Relaxed point defects in AlTaO4 (C2/m)

Each is one defect in a periodic cell, named by the atoms that it adds and removes. Nearby atoms may have rearranged, and its site needn't be the most stable one. Unless it was free, the lattice is the bulk crystal's, which may come from another functional.

Mg in place of one Al atom (Al15MgO64Ta16, charge +1), loosely relaxed in r2SCAN:
96
Lattice="1.9632 7.5566 -6.1511 1.9632 -7.5566 -6.1511 -10.1684 0 -6.1535" pbc="T T T"
O -6.11 0 -17.108
Mg -4.29 -0.002 -16.382
O -4.383 -0.001 -14.377
Al -3.947 -1.92 -14.254
Al -3.948 1.917 -14.254
O 0.104 -0.001 -14.244
O -5.93 -1.878 -14.143
O -5.93 1.876 -14.143
Ta -6.404 -3.777 -13.91
Ta -6.404 3.775 -13.91
Ta -6.349 -0.001 -13.772
O 2.024 -0.001 -12.593
O -3.83 -1.881 -12.444
O -3.829 1.879 -12.444
O -6.546 -3.729 -12.108
O -0.444 -1.88 -12.143
O -0.444 1.877 -12.143
O -6.546 3.726 -12.108
O -6.661 -0.002 -12.01
Ta 2.037 -0.002 -10.815
Ta -3.938 -5.641 -10.632
Ta -3.934 -1.875 -10.636
Ta -3.934 1.872 -10.636
Ta -3.938 5.637 -10.632
O 1.675 -1.887 -10.503
O 1.675 1.884 -10.503
O -4.428 -3.733 -10.435
O -4.479 -0.001 -10.444
O -4.428 3.73 -10.435
Al -6.38 -3.747 -10.291
Al -0.32 -1.911 -10.337
Al -0.319 1.908 -10.337
Al -6.38 3.744 -10.291
Al -6.399 -0.001 -10.217
O -5.979 -5.591 -10.05
O 0.067 -3.768 -10.12
O -2.133 -1.864 -10.054
O 0.072 -0.001 -10.14
O -2.133 1.862 -10.054
O 0.067 3.766 -10.12
O -5.979 5.589 -10.05
O -2.142 -5.588 -10.05
O -8.202 -3.741 -10.027
O -6.044 -1.873 -10.029
O -6.043 1.871 -10.029
O -8.202 3.739 -10.027
O -2.142 5.586 -10.05
O -8.261 -0.001 -9.916
O 2.173 -0.001 -8.567
O -4.086 -5.656 -8.361
O -0.21 -5.672 -8.396
O 1.987 -3.795 -8.402
O -4.07 -1.851 -8.37
O -0.154 -1.879 -8.378
O -4.07 1.848 -8.37
O -0.154 1.877 -8.378
O 1.987 3.793 -8.402
O -4.086 5.654 -8.361
O -0.21 5.67 -8.396
O -6.305 -3.751 -8.292
O -6.326 -0.001 -8.275
O -6.304 3.749 -8.293
Al 0.247 -0.001 -8.164
Al 0.175 -3.778 -8.131
Al -5.898 -1.881 -8.073
Al -5.898 1.878 -8.073
Al 0.175 3.776 -8.131
O -1.76 -3.763 -7.977
O -1.711 -0.001 -7.955
O -1.76 3.761 -7.977
Ta -2.287 -5.657 -7.801
Ta -2.267 -1.876 -7.798
O -7.92 -1.849 -7.844
Ta -8.477 -0.001 -7.84
O -7.92 1.847 -7.843
Ta -2.267 1.875 -7.798
Ta -2.286 5.656 -7.801
O 0.342 -3.781 -6.32
O -5.769 -1.925 -6.285
O 0.469 -0.001 -6.349
O -5.769 1.924 -6.285
O 0.342 3.78 -6.32
O -2.429 -1.898 -5.999
O -2.429 1.895 -5.999
O -9.114 -0.001 -5.941
Ta 0.139 -0.001 -4.559
Ta 0.188 -3.773 -4.516
Ta 0.187 3.77 -4.516
O -0.333 -1.882 -4.358
O -6.256 -0.001 -4.354
O -0.332 1.879 -4.358
Al -2.3 -1.928 -4.202
Al -2.3 1.925 -4.202
O -1.929 -0.001 -4.028
O -0.066 -0.001 -2.288
Al -1.889 -0.001 -2.098

Mg in place of one Al atom (Al31MgO128Ta32, charge -1), loosely relaxed in r2SCAN:
192
Lattice="12.1316 7.5566 0.0024 -12.1316 7.5566 -0.0024 8.2052 0 12.3046" pbc="T T T"
O -10.517 7.556 0.053
O 1.677 3.789 0.166
O -4.405 5.668 0.163
O 7.723 5.669 0.163
O 1.664 7.557 0.163
O -4.405 9.446 0.163
O 7.723 9.445 0.163
O 1.678 11.325 0.166
Ta -1.799 3.779 1.641
Ta -7.877 5.668 1.635
Ta 4.272 5.677 1.632
Ta -1.809 7.557 1.637
Ta 10.291 7.557 1.638
Ta -7.877 9.446 1.635
Ta 4.271 9.437 1.632
Ta -1.799 11.335 1.641
O 3.794 3.815 1.831
O -2.308 5.669 1.824
O 9.812 5.655 1.83
O -8.235 7.557 1.822
O 3.756 7.557 1.835
O -2.308 9.444 1.824
O 9.812 9.46 1.83
O 3.794 11.299 1.831
Al 1.834 3.786 1.986
Al -4.264 5.662 1.976
Al 7.873 5.664 1.977
Mg -10.337 7.558 1.952
Al 1.81 7.557 1.975
Al 7.873 9.449 1.977
Al -4.264 9.451 1.976
Al 1.834 11.328 1.987
O 2.234 1.964 2.227
O -3.888 3.779 2.201
O -0.004 3.789 2.24
O 2.181 5.674 2.204
O -3.893 7.557 2.193
O -0.014 7.557 2.237
O 8.218 7.557 2.207
O 2.181 9.44 2.204
O -3.888 11.335 2.201
O -0.004 11.324 2.24
O 2.234 13.15 2.227
O -6.076 5.633 2.256
O 6.059 5.675 2.251
O 12.02 7.558 2.292
O 6.059 9.438 2.251
O -6.076 9.481 2.256
O 4.125 1.892 3.927
O -1.945 3.784 3.902
O -4.128 5.667 3.946
O 4.119 5.679 3.912
O -1.95 7.557 3.898
O 10.151 7.557 3.929
O -4.128 9.446 3.946
O 4.119 9.435 3.912
O -1.945 11.329 3.902
O 4.125 13.222 3.927
O 1.925 3.794 3.97
O 7.99 5.666 3.954
O 1.926 7.557 3.95
O 7.99 9.447 3.954
O 1.925 11.319 3.97
O 14.044 7.556 4.064
Al 2.293 1.875 4.166
Al 8.365 3.777 4.175
Al 2.297 5.672 4.176
Al -3.773 7.557 4.163
Al 8.351 7.557 4.181
Al 2.297 9.442 4.176
Al 8.365 11.336 4.175
Al 2.293 13.239 4.166
O 0.335 1.9 4.314
O 6.415 3.783 4.329
O 0.344 5.675 4.317
O -5.72 7.557 4.311
O 6.405 7.557 4.33
O 0.344 9.439 4.317
O 6.415 11.331 4.329
O 0.333 13.213 4.313
Ta 5.914 1.89 4.508
Ta -0.15 3.781 4.511
Ta 5.91 5.666 4.516
Ta -0.156 7.557 4.503
Ta 11.971 7.557 4.499
Ta 5.91 9.447 4.516
Ta -0.15 11.333 4.511
Ta 5.913 13.223 4.507
O 2.442 1.923 5.987
O 8.513 3.783 5.987
O 2.446 5.676 5.988
O -3.633 7.556 5.968
O 8.484 7.556 5.995
O 2.446 9.436 5.988
O 8.513 11.329 5.987
O 2.441 13.19 5.987
O 5.77 1.893 6.315
O -0.299 3.786 6.316
O 5.764 5.668 6.322
O -0.287 7.557 6.308
O 11.822 7.557 6.313
O 5.763 9.446 6.322
O -0.298 11.329 6.316
O 5.77 13.221 6.315
Ta 2.297 1.892 7.784
Ta 8.364 3.78 7.791
Ta 2.297 5.667 7.79
Ta -3.78 7.557 7.772
Ta 8.359 7.557 7.797
Ta 2.297 9.446 7.79
Ta 8.364 11.334 7.791
Ta 2.297 13.222 7.784
O 7.86 1.893 7.973
O 1.798 3.782 7.986
O 7.861 5.668 7.988
O 1.803 7.557 7.982
O 13.932 7.557 7.974
O 7.861 9.446 7.988
O 1.799 11.332 7.986
O 7.86 13.221 7.973
Al 5.908 1.891 8.122
Al -0.154 3.777 8.124
Al 5.911 5.667 8.13
Al -0.149 7.557 8.116
Al 11.976 7.557 8.114
Al 5.91 9.446 8.13
Al -0.154 11.336 8.124
Al 5.908 13.222 8.122
O 0.218 5.667 8.346
O 12.347 5.668 8.349
O -5.868 7.557 8.34
O -1.977 7.557 8.332
O 0.218 9.447 8.346
O 12.347 9.446 8.349
O 4.088 1.895 8.394
O 6.279 3.78 8.356
O 10.155 3.789 8.389
O 4.089 5.668 8.399
O 6.275 7.557 8.358
O 10.153 7.557 8.395
O 4.089 9.446 8.399
O 6.279 11.333 8.356
O 10.155 11.324 8.389
O 4.088 13.219 8.393
O -3.931 7.557 10
O 6.024 1.891 10.095
O 8.22 3.779 10.059
O 12.097 3.784 10.096
O 2.153 5.668 10.059
O 6.028 5.668 10.103
O 14.286 5.668 10.059
O -0.031 7.557 10.078
O 8.219 7.557 10.063
O 12.095 7.557 10.091
O 2.153 9.445 10.059
O 6.028 9.445 10.103
O 14.286 9.445 10.059
O 8.22 11.334 10.059
O 12.098 11.33 10.096
O 6.024 13.223 10.094
Al 6.399 3.777 10.329
Al 0.327 5.667 10.325
Al 12.464 5.67 10.322
Al 6.397 7.557 10.328
Al 18.527 7.557 10.324
Al 0.327 9.446 10.325
Al 12.464 9.443 10.322
Al 6.399 11.336 10.329
O -1.621 5.653 10.43
O -1.621 9.46 10.432
O 4.445 3.779 10.473
O 10.513 5.67 10.467
O 4.444 7.556 10.473
O 16.57 7.556 10.463
O 10.513 9.443 10.467
O 4.445 11.334 10.473
Ta -2.13 7.556 10.601
Ta 10.015 3.778 10.667
Ta 3.945 5.667 10.664
Ta 16.076 5.668 10.663
Ta 10.015 7.557 10.663
Ta 3.945 9.446 10.664
Ta 16.076 9.445 10.663
Ta 10.015 11.336 10.667
O 6.544 3.78 12.138
O 0.462 5.645 12.129
O 12.616 5.685 12.129
O 6.542 7.556 12.136
O 18.662 7.556 12.129
O 12.616 9.428 12.129
O 0.463 9.469 12.13
O 6.544 11.333 12.138
